Relaxed surfaces of PdSnIn (P42/mmc)

Miller indices refer to the conventional cell with roughly a = 4.5 Å, c = 6.4 Å. A slab's termination, or an adsorbate's site, needn't be the most stable one. Unless it was free, the lattice is the bulk crystal's, which may come from another functional.

A (101) slab (8 In, 8 Pd and 8 Sn atoms), relaxed in r2SCAN:
24
Lattice="4.5443 0 0 0 7.8892 0 0 0 27.3413" pbc="T T F"
Sn 0 3.965 7.214
In 2.272 0.043 7.263
Pd 2.272 5.276 8.139
Pd 0 1.346 8.178
In 2.272 2.693 9.009
Sn 0 6.563 8.985
Sn 0 1.33 10.882
In 2.272 5.306 10.881
Pd 2.272 2.661 11.804
Pd 0 6.614 11.818
Sn 0 3.979 12.724
In 2.272 0.039 12.753
In 2.272 2.652 14.588
Sn 0 6.6 14.618
Pd 2.272 0.029 15.537
Pd 0 3.966 15.524
Sn 0 1.361 16.46
In 2.272 5.274 16.461
In 2.272 7.887 18.332
Sn 0 4.016 18.356
Pd 0 1.344 19.164
Pd 2.272 5.304 19.203
In 2.272 2.648 20.078
Sn 0 6.615 20.128

A (100) slab (6 In, 6 Pd and 6 Sn atoms), relaxed in r2SCAN with the first 6 atoms held:
18
Lattice="4.5443 0 0 0 6.449 0 0 0 25.7007" pbc="T T F"
In 2.272 1.612 11.714
Pd 0 3.224 11.714
In 2.272 4.837 11.714
Pd 2.272 0 13.986
Sn 0 1.612 13.986
Sn 0 4.837 13.986
In 2.272 1.596 7.109
In 2.272 4.853 7.109
Pd 0 3.224 7.293
Sn 0 1.595 9.438
Sn 0 4.854 9.438
Pd 2.272 0 9.469
Pd 0 3.224 16.193
In 2.272 1.626 16.304
In 2.272 4.823 16.304
Pd 2.272 0 18.447
Sn 0 1.669 18.577
Sn 0 4.78 18.577

A (112) slab (10 In, 10 Pd and 10 Sn atoms), relaxed in r2SCAN:
30
Lattice="6.4266 0 0 0 9.1044 0 0 0 23.4443" pbc="T T F"
Sn 6.418 1.142 7.125
Sn 3.222 5.695 7.125
In 3.247 1.186 7.169
In 6.393 5.738 7.169
Pd 1.579 3.432 7.278
Pd 1.634 7.985 7.278
Sn 6.396 3.405 9.423
In 3.223 3.457 9.436
Sn 3.243 7.957 9.423
In 6.417 8.009 9.436
Pd 4.817 1.154 9.508
Pd 4.823 5.706 9.508
In 0.034 1.158 11.722
Sn 3.175 1.158 11.722
Pd 1.607 3.434 11.722
Sn 0.039 5.71 11.722
In 3.18 5.71 11.722
Pd 1.607 7.986 11.722
Pd 4.817 1.162 13.936
Pd 4.823 5.714 13.936
In 6.417 3.411 14.009
Sn 3.243 3.463 14.021
In 3.223 7.963 14.009
Sn 6.396 8.015 14.021
Pd 1.634 3.436 16.167
Pd 1.579 7.988 16.167
In 3.247 1.13 16.276
Sn 6.418 1.173 16.319
Sn 3.222 5.725 16.319
In 6.393 5.682 16.276

A (201) slab (10 In, 10 Pd and 10 Sn atoms), relaxed in r2SCAN with the first 10 atoms held:
30
Lattice="4.5443 0 0 0 13.675 0 0 0 25.0551" pbc="T T F"
Pd 2.272 4.572 10.92
Sn 0 6.093 11.456
In 2.272 12.931 11.456
Pd 0 0.776 11.992
In 2.272 2.297 12.528
Sn 0 9.134 12.528
Pd 2.272 10.655 13.063
In 2.272 5.338 13.599
Sn 0 12.175 13.599
Pd 0 6.859 14.135
In 2.272 0.8 7.255
Pd 0 2.255 7.884
In 2.272 3.873 8.18
Sn 0 10.623 8.265
Pd 2.272 12.132 8.817
In 2.272 6.841 9.205
Sn 0 13.595 9.309
Pd 0 8.347 9.882
In 2.272 9.844 10.342
Sn 0 3.083 10.403
Sn 0 1.611 14.699
In 2.272 8.333 14.686
Pd 2.272 3.139 15.195
Sn 0 4.634 15.848
In 2.272 11.376 15.782
Pd 0 12.904 16.219
In 2.272 0.762 16.708
Sn 0 7.559 16.861
Pd 2.272 9.089 17.251
Sn 0 10.597 17.804

A (101) slab (6 In, 6 Pd and 6 Sn atoms), relaxed in RPBE:
18
Lattice="4.645 0 0 0 8.067 0 0 0 23.8342" pbc="T T F"
In 2.322 0.048 7.183
Sn 0 4.057 7.199
Pd 2.322 5.4 8.123
Pd 0 1.389 8.175
In 2.322 2.763 9.043
Sn 0 6.719 9.026
Sn 0 1.357 10.947
In 2.322 5.418 10.939
Pd 2.322 2.718 11.917
Pd 0 6.751 11.917
In 2.322 0.017 12.895
Sn 0 4.079 12.887
In 2.322 2.673 14.792
Sn 0 6.784 14.808
Pd 2.322 0.036 15.711
Pd 0 4.047 15.659
Sn 0 1.379 16.635
In 2.322 5.388 16.651

A (101) slab with C added as an adsorbate (1 C, 12 In, 12 Pd and 12 Sn atoms), relaxed in RPBE with the first 20 atoms held:
37
Lattice="-9.2899 0 0 -4.645 -8.067 0 0 0 23.8342" pbc="T T F"
In -11.612 -8.019 5.933
In -6.967 -8.019 5.933
Sn -9.29 -4.01 5.949
Sn -4.645 -4.01 5.949
Pd -9.29 -6.678 6.925
Pd -4.645 -6.678 6.925
Pd -6.967 -2.667 6.873
Pd -2.322 -2.667 6.873
In -11.612 -5.304 7.793
In -6.967 -5.304 7.793
Sn -9.29 -1.348 7.776
Sn -4.645 -1.348 7.776
Sn -9.29 -6.71 9.697
Sn -4.645 -6.71 9.697
In -6.967 -2.649 9.689
In -2.322 -2.649 9.689
Pd -11.612 -5.349 10.667
Pd -6.967 -5.349 10.667
Pd -9.29 -1.316 10.667
Pd -4.645 -1.316 10.667
Sn -4.645 -4.029 11.546
In -11.635 -8.057 11.613
In -6.945 -8.057 11.613
Sn -9.29 -3.978 11.647
In -11.457 -5.411 13.544
In -7.123 -5.411 13.544
Sn -9.29 -1.28 13.546
Sn -4.645 -1.054 13.513
Pd -4.645 -4.507 14.233
Pd -11.614 -8.006 14.473
Pd -6.966 -8.006 14.473
Pd -9.29 -3.904 14.508
C -4.645 -2.695 15.065
Sn -4.645 -6.951 15.549
Sn -9.29 -6.621 15.515
In -6.936 -2.643 15.518
In -2.354 -2.643 15.518

A (101) slab with C added as an adsorbate (1 C, 12 In, 12 Pd and 12 Sn atoms), relaxed in RPBE with the first 20 atoms held:
37
Lattice="-9.2899 0 0 -4.645 -8.067 0 0 0 23.8342" pbc="T T F"
In -11.612 -8.019 5.933
In -6.967 -8.019 5.933
Sn -9.29 -4.01 5.949
Sn -4.645 -4.01 5.949
Pd -9.29 -6.678 6.925
Pd -4.645 -6.678 6.925
Pd -6.967 -2.667 6.873
Pd -2.322 -2.667 6.873
In -11.612 -5.304 7.793
In -6.967 -5.304 7.793
Sn -9.29 -1.348 7.776
Sn -4.645 -1.348 7.776
Sn -9.29 -6.71 9.697
Sn -4.645 -6.71 9.697
In -6.967 -2.649 9.689
In -2.322 -2.649 9.689
Pd -11.612 -5.349 10.667
Pd -6.967 -5.349 10.667
Pd -9.29 -1.316 10.667
Pd -4.645 -1.316 10.667
In -11.599 -8.012 11.644
In -6.981 -8.012 11.644
Sn -9.29 -4.07 11.563
Sn -4.645 -3.961 11.61
Sn -9.29 -1.407 13.427
In -11.673 -5.204 13.535
In -6.907 -5.204 13.535
Sn -4.645 -1.001 13.629
Pd -9.29 -3.96 14.407
Pd -4.645 -3.677 14.397
Pd -11.856 -7.812 14.49
Pd -6.724 -7.812 14.49
C -4.645 -7.655 14.741
Sn -9.29 -6.586 15.383
In -6.998 -2.512 15.503
In -2.292 -2.512 15.503
Sn -4.645 -5.932 16.034

A (101) slab with C added as an adsorbate (1 C, 12 In, 12 Pd and 12 Sn atoms), relaxed in RPBE with the first 20 atoms held:
37
Lattice="-9.2899 0 0 -4.645 -8.067 0 0 0 23.8342" pbc="T T F"
In -11.612 -8.019 5.933
In -6.967 -8.019 5.933
Sn -9.29 -4.01 5.949
Sn -4.645 -4.01 5.949
Pd -9.29 -6.678 6.925
Pd -4.645 -6.678 6.925
Pd -6.967 -2.667 6.873
Pd -2.322 -2.667 6.873
In -11.612 -5.304 7.793
In -6.967 -5.304 7.793
Sn -9.29 -1.348 7.776
Sn -4.645 -1.348 7.776
Sn -9.29 -6.71 9.697
Sn -4.645 -6.71 9.697
In -6.967 -2.649 9.689
In -2.322 -2.649 9.689
Pd -11.612 -5.349 10.667
Pd -6.967 -5.349 10.667
Pd -9.29 -1.316 10.667
Pd -4.645 -1.316 10.667
In -11.612 -8.039 11.604
In -6.978 -8.044 11.577
Sn -9.292 -4.01 11.591
Sn -4.64 -3.996 11.669
In -11.63 -5.352 13.501
In -6.92 -5.244 13.55
Sn -9.154 -1.371 13.526
Sn -4.741 -1.298 13.565
Pd -7.302 -7.817 14.341
Pd -9.291 -4.002 14.395
Pd -11.657 -7.989 14.467
Pd -4.585 -3.979 14.531
C -1.146 -0.665 15.294
Sn -9.482 -6.562 15.466
In -6.938 -2.678 15.527
Sn -4.629 -6.813 15.645
In -2.28 -2.666 15.576

A (101) slab (12 In, 12 Pd and 12 Sn atoms), relaxed in RPBE with the first 20 atoms held:
36
Lattice="-9.2899 0 0 -4.645 -8.067 0 0 0 23.8342" pbc="T T F"
In -11.612 -8.019 5.933
In -6.967 -8.019 5.933
Sn -9.29 -4.01 5.949
Sn -4.645 -4.01 5.949
Pd -9.29 -6.678 6.925
Pd -4.645 -6.678 6.925
Pd -6.967 -2.667 6.873
Pd -2.322 -2.667 6.873
In -11.612 -5.304 7.793
In -6.967 -5.304 7.793
Sn -9.29 -1.348 7.776
Sn -4.645 -1.348 7.776
Sn -9.29 -6.71 9.697
Sn -4.645 -6.71 9.697
In -6.967 -2.649 9.689
In -2.322 -2.649 9.689
Pd -11.612 -5.349 10.667
Pd -6.967 -5.349 10.667
Pd -9.29 -1.316 10.667
Pd -4.645 -1.316 10.667
In -11.613 -8.058 11.646
In -6.967 -8.058 11.646
Sn -9.29 -3.988 11.645
Sn -4.645 -3.988 11.645
In -11.613 -5.375 13.539
In -6.967 -5.375 13.539
Sn -9.29 -1.266 13.571
Sn -4.645 -1.266 13.57
Pd -9.29 -3.997 14.416
Pd -4.645 -3.994 14.416
Pd -11.612 -8.009 14.462
Pd -6.968 -8.009 14.462
Sn -9.29 -6.663 15.385
Sn -4.645 -6.66 15.386
In -6.968 -2.669 15.404
In -2.322 -2.669 15.404

A (101) slab with CH3 added as an adsorbate (1 C, 3 H, 12 In, 12 Pd and 12 Sn atoms), relaxed in RPBE with the first 20 atoms held:
40
Lattice="-9.2899 0 0 -4.645 -8.067 0 0 0 23.8342" pbc="T T F"
In -11.612 -8.019 5.933
In -6.967 -8.019 5.933
Sn -9.29 -4.01 5.949
Sn -4.645 -4.01 5.949
Pd -9.29 -6.678 6.925
Pd -4.645 -6.678 6.925
Pd -6.967 -2.667 6.873
Pd -2.322 -2.667 6.873
In -11.612 -5.304 7.793
In -6.967 -5.304 7.793
Sn -9.29 -1.348 7.776
Sn -4.645 -1.348 7.776
Sn -9.29 -6.71 9.697
Sn -4.645 -6.71 9.697
In -6.967 -2.649 9.689
In -2.322 -2.649 9.689
Pd -11.612 -5.349 10.667
Pd -6.967 -5.349 10.667
Pd -9.29 -1.316 10.667
Pd -4.645 -1.316 10.667
In -11.613 -8.056 11.616
In -6.967 -8.056 11.615
Sn -9.29 -3.984 11.623
Sn -4.645 -3.99 11.604
In -11.605 -5.356 13.549
In -6.977 -5.356 13.548
Sn -9.291 -1.276 13.587
Sn -4.646 -1.26 13.553
Pd -11.607 -8.008 14.416
Pd -6.976 -8.008 14.414
Pd -9.291 -3.995 14.423
Pd -4.646 -3.959 14.373
Sn -4.647 -6.641 15.305
Sn -9.291 -6.687 15.374
In -6.955 -2.657 15.402
In -2.337 -2.657 15.402
C -4.657 -6.703 17.526
H -4.658 -7.751 17.849
H -5.559 -6.195 17.886
H -3.759 -6.194 17.896

A (101) slab with CH3 added as an adsorbate (1 C, 3 H, 12 In, 12 Pd and 12 Sn atoms), relaxed in RPBE with the first 20 atoms held:
40
Lattice="-9.2899 0 0 -4.645 -8.067 0 0 0 23.8342" pbc="T T F"
In -11.612 -8.019 5.933
In -6.967 -8.019 5.933
Sn -9.29 -4.01 5.949
Sn -4.645 -4.01 5.949
Pd -9.29 -6.678 6.925
Pd -4.645 -6.678 6.925
Pd -6.967 -2.667 6.873
Pd -2.322 -2.667 6.873
In -11.612 -5.304 7.793
In -6.967 -5.304 7.793
Sn -9.29 -1.348 7.776
Sn -4.645 -1.348 7.776
Sn -9.29 -6.71 9.697
Sn -4.645 -6.71 9.697
In -6.967 -2.649 9.689
In -2.322 -2.649 9.689
Pd -11.612 -5.349 10.667
Pd -6.967 -5.349 10.667
Pd -9.29 -1.316 10.667
Pd -4.645 -1.316 10.667
In -11.612 -8.053 11.614
In -6.967 -8.048 11.636
Sn -9.291 -3.991 11.584
Sn -4.643 -3.991 11.583
In -11.611 -5.348 13.517
In -6.967 -5.336 13.558
Sn -9.264 -1.273 13.599
Sn -4.669 -1.273 13.599
Pd -9.287 -3.982 14.345
Pd -4.645 -3.983 14.345
Pd -11.611 -7.983 14.41
Pd -6.967 -7.996 14.447
Sn -9.305 -6.634 15.335
Sn -4.628 -6.635 15.335
In -2.322 -2.676 15.331
In -6.966 -2.686 15.404
C -6.96 -2.512 17.622
H -7.865 -1.98 17.941
H -6.067 -1.958 17.934
H -6.946 -3.523 18.047
